Relaxed structures from a DFT study of gaseous GeBr3; name: tribromogermyl radical

They can include metastable forms and fragments. An ion may have rearranged or come apart. Learned potentials proposed many of the starting structures.

The neutral form of GeBr3 (3 Br and 1 Ge atoms, doublet), relaxed in ωB97X-D3(BJ):
4
pbc="F F F"
Ge -0.524 -0.188 0.201
Br -0.825 1.326 -1.494
Br 0.653 0.819 1.892
Br 0.696 -1.957 -0.599

The cation of GeBr3 (3 Br and 1 Ge atoms, charge +1, singlet), relaxed in ωB97X-D3(BJ):
4
pbc="F F F"
Ge -0.002 0 -0.001
Br 0.469 0.406 2.097
Br 1.59 0.056 -1.502
Br -2.057 -0.461 -0.595

The anion of GeBr3 (3 Br and 1 Ge atoms, charge -1, singlet), relaxed in ωB97X-D3(BJ):
4
pbc="F F F"
Ge -0.804 -0.306 0.305
Br -0.726 1.315 -1.523
Br 0.703 0.87 1.829
Br 0.827 -1.88 -0.612
